Relaxed structures: P212121 Ag2SiO3(010) on P42/mnm SnO2(100)

1 cell of Ag2SiO3(010) on 3 of SnO2(100), with [100] along [010]; the film is strained by +4.4% and −3.4% in the plane and −1.1% along its normal. The learned potential PET-MAD placed the film on the substrate, for up to three pairs of terminations. DFT then relaxed up to 6 Å on each side of the interface, with the rest of the substrate held and the rest of the film rigid, and the same atoms of each slab alone.

The interface (28 Ag, 90 O, 14 Si and 24 Sn atoms), relaxed in r2SCAN+rVV10:
156
Lattice="0 4.7519 0 -9.6145 0 0 0 0 57.6" pbc="T T F"
O -6.41 1.725 6.524
O -3.206 1.725 6.524
O -0.001 1.725 6.524
Sn -8.013 2.321 7.558
Sn -4.808 2.321 7.558
Sn -1.603 2.321 7.558
O -6.41 3.425 8.417
O -3.205 3.425 8.417
O 0 3.425 8.417
O -8.013 0.973 9.075
O -4.809 0.973 9.075
O -1.604 0.973 9.075
Sn -6.411 0.005 9.96
Sn -3.206 0.005 9.96
Sn -0.001 0.005 9.96
O -8.013 3.822 10.868
O -4.809 3.822 10.868
O -1.604 3.822 10.868
O -6.41 1.451 11.419
O -3.205 1.451 11.419
O 0 1.451 11.419
Sn -8.012 2.376 12.332
Sn -4.807 2.376 12.332
Sn -1.602 2.376 12.332
O -6.41 3.3 13.255
O -3.205 3.3 13.255
O 0 3.3 13.255
O -8.012 0.923 13.784
O -4.807 0.923 13.784
O -1.602 0.923 13.784
Sn -6.41 0 14.708
Sn -3.205 0 14.708
Sn 0 0 14.708
O -8.012 3.828 15.631
O -4.807 3.828 15.631
O -1.602 3.828 15.631
O -6.41 1.452 16.16
O -3.205 1.452 16.16
O 0 1.452 16.16
Sn -8.012 2.376 17.084
Sn -4.807 2.376 17.084
Sn -1.602 2.376 17.084
O -6.41 3.3 18.007
O -3.205 3.3 18.007
O 0 3.3 18.007
O -8.012 0.923 18.536
O -4.807 0.923 18.536
O -1.602 0.923 18.536
Sn -6.41 0 19.46
Sn -3.205 0 19.46
Sn 0 0 19.46
O -8.01 3.822 20.346
O -4.808 3.822 20.375
O -1.602 3.823 20.382
O -6.392 1.423 20.934
O -0.02 1.444 20.908
O -3.199 1.458 20.927
Sn -8.02 2.357 21.758
Sn -4.783 2.396 21.854
Sn -1.612 2.397 21.877
O -9.558 3.34 22.689
O -6.453 3.325 22.676
O -3.208 3.378 22.765
O -8.041 1.034 23.332
O -4.8 1.031 23.365
O -1.572 1.014 23.363
Sn -6.415 0.006 24.072
Sn -0.003 4.682 24.191
Sn -3.157 4.71 24.376
O -1.482 3.844 25.145
O -4.955 3.9 25.085
O -7.945 4.205 25.32
O -3.247 1.243 25.891
Ag -5.416 2.537 26.6
Ag -7.45 4.582 27.406
Si -3.244 0.827 27.454
O -2.974 3.997 27.703
O -4.713 1.159 28.095
O -2.04 1.627 28.228
Si -2.043 3.177 28.781
O -0.539 3.776 28.831
Ag -8.619 2.358 28.924
O -7.323 0.749 29.334
Ag -5.221 2.821 29.396
O -2.765 3.195 30.231
Ag -0.598 0.531 30.489
Si -6.953 0.188 30.798
Ag -3.506 1.036 30.779
O -5.47 4.329 30.919
O -8.059 3.776 31.188
O -7.07 1.411 31.899
O -0.019 1.869 32.225
Si -8.171 2.566 32.303
Ag -1.644 3.331 32.37
Ag -4.883 2.943 32.614
O -3.067 0.107 32.804
O -7.886 3.19 33.752
Ag -0.066 0.345 33.933
Si -3.375 0.727 34.249
Ag -6.462 4.729 34.18
O -4.835 1.444 34.32
O -2.278 1.909 34.619
O -3.292 4.286 35.393
O -0.735 3.793 35.687
Ag -8.729 2.335 35.831
Si -2.198 3.098 35.764
Ag -5.486 2.723 36.074
O -7.312 0.808 36.261
O -2.483 2.477 37.214
Ag -0.693 0.57 37.39
Ag -3.912 0.936 37.639
Si -6.998 0.188 37.706
O -5.54 4.219 37.773
O -8.095 3.757 38.078
O -7.074 1.38 38.85
O -0.019 1.869 39.144
Si -8.171 2.566 39.221
Ag -1.644 3.331 39.288
Ag -4.883 2.943 39.532
O -3.067 0.107 39.722
O -7.886 3.19 40.671
Ag -0.066 0.345 40.852
Ag -6.462 4.729 41.098
Si -3.375 0.727 41.167
O -4.835 1.444 41.238
O -2.278 1.909 41.538
O -3.292 4.286 42.312
O -0.735 3.793 42.605
Ag -8.729 2.335 42.749
Si -2.198 3.098 42.682
Ag -5.486 2.723 42.993
O -7.312 0.808 43.18
O -2.483 2.477 44.132
Ag -0.693 0.57 44.308
Si -6.998 0.188 44.624
Ag -3.912 0.936 44.557
O -5.54 4.219 44.692
O -8.095 3.757 44.996
O -7.09 1.385 45.749
O -0.037 1.915 46.063
Si -8.166 2.572 46.135
Ag -1.818 3.328 46.196
Ag -4.871 2.965 46.546
O -3.162 0.181 46.751
Ag -0.303 0.415 47.61
O -7.793 3.192 47.571
Ag -6.497 0.036 48.045
Si -3.497 0.826 48.199
O -4.981 1.463 48.249
O -2.439 2.094 48.441
Ag -8.714 2.207 49.334
O -0.669 3.926 49.328
O -3.26 4.452 49.381
Si -2.171 3.243 49.613
Ag -1.059 0.841 50.709
O -2.106 2.609 51.073

The strained slab of P212121 Ag2SiO3(010) alone (28 Ag, 42 O and 14 Si atoms), relaxed in r2SCAN+rVV10:
84
Lattice="0 4.7519 0 -9.6145 0 0 0 0 38.4" pbc="T T F"
O -3.408 0.291 6.607
Ag -4.485 3.274 6.952
Si -3.373 0.916 8.071
O -2.284 2.127 8.309
Ag -6.461 4.635 8.324
O -4.875 1.583 8.351
O -3.104 4.517 9.241
O -0.561 3.893 9.442
Si -2.046 3.253 9.486
Ag -8.627 2.498 9.639
Ag -5.27 2.841 10.049
O -7.362 0.869 10.095
O -2.382 2.606 10.932
Ag -0.674 0.663 11.118
Si -6.986 0.258 11.534
Ag -3.74 1.018 11.478
O -5.499 4.349 11.597
O -8.062 3.829 11.926
O -7.052 1.459 12.661
O -0.015 1.919 12.964
Si -8.168 2.617 13.041
Ag -1.641 3.381 13.108
Ag -4.88 2.994 13.352
O -3.063 0.157 13.542
O -7.882 3.24 14.491
Ag -0.063 0.396 14.671
Ag -6.458 0.028 14.918
Si -3.371 0.777 14.987
O -4.832 1.494 15.058
O -2.274 1.96 15.357
O -3.288 4.337 16.131
O -0.731 3.843 16.425
Si -2.194 3.149 16.502
Ag -8.726 2.385 16.569
Ag -5.483 2.773 16.813
O -7.308 0.858 17
O -2.48 2.527 17.952
Ag -0.69 0.62 18.128
Si -6.995 0.238 18.444
Ag -3.908 0.986 18.377
O -5.536 4.269 18.511
O -8.091 3.808 18.816
O -7.071 1.43 19.589
O -0.015 1.919 19.882
Si -8.168 2.617 19.959
Ag -1.641 3.381 20.027
Ag -4.88 2.994 20.27
O -3.063 0.157 20.46
O -7.882 3.24 21.409
Ag -0.063 0.396 21.59
Ag -6.458 0.028 21.836
Si -3.371 0.777 21.905
O -4.832 1.494 21.976
O -2.274 1.96 22.276
O -3.288 4.337 23.05
O -0.731 3.843 23.343
Si -2.194 3.149 23.42
Ag -8.726 2.385 23.488
Ag -5.483 2.773 23.731
O -7.308 0.858 23.918
O -2.48 2.527 24.87
Ag -0.69 0.62 25.046
Ag -3.908 0.986 25.296
Si -6.995 0.238 25.362
O -5.536 4.269 25.43
O -8.091 3.808 25.734
O -7.087 1.435 26.487
O -0.033 1.965 26.801
Si -8.162 2.622 26.873
Ag -1.814 3.378 26.934
Ag -4.867 3.015 27.284
O -3.158 0.231 27.489
Ag -0.299 0.465 28.349
O -7.789 3.243 28.309
Ag -6.494 0.086 28.783
Si -3.493 0.876 28.938
O -4.977 1.514 28.987
O -2.436 2.144 29.179
Ag -8.711 2.257 30.072
O -0.665 3.976 30.067
O -3.257 4.503 30.119
Si -2.168 3.293 30.351
Ag -1.055 0.891 31.447
O -2.102 2.66 31.811
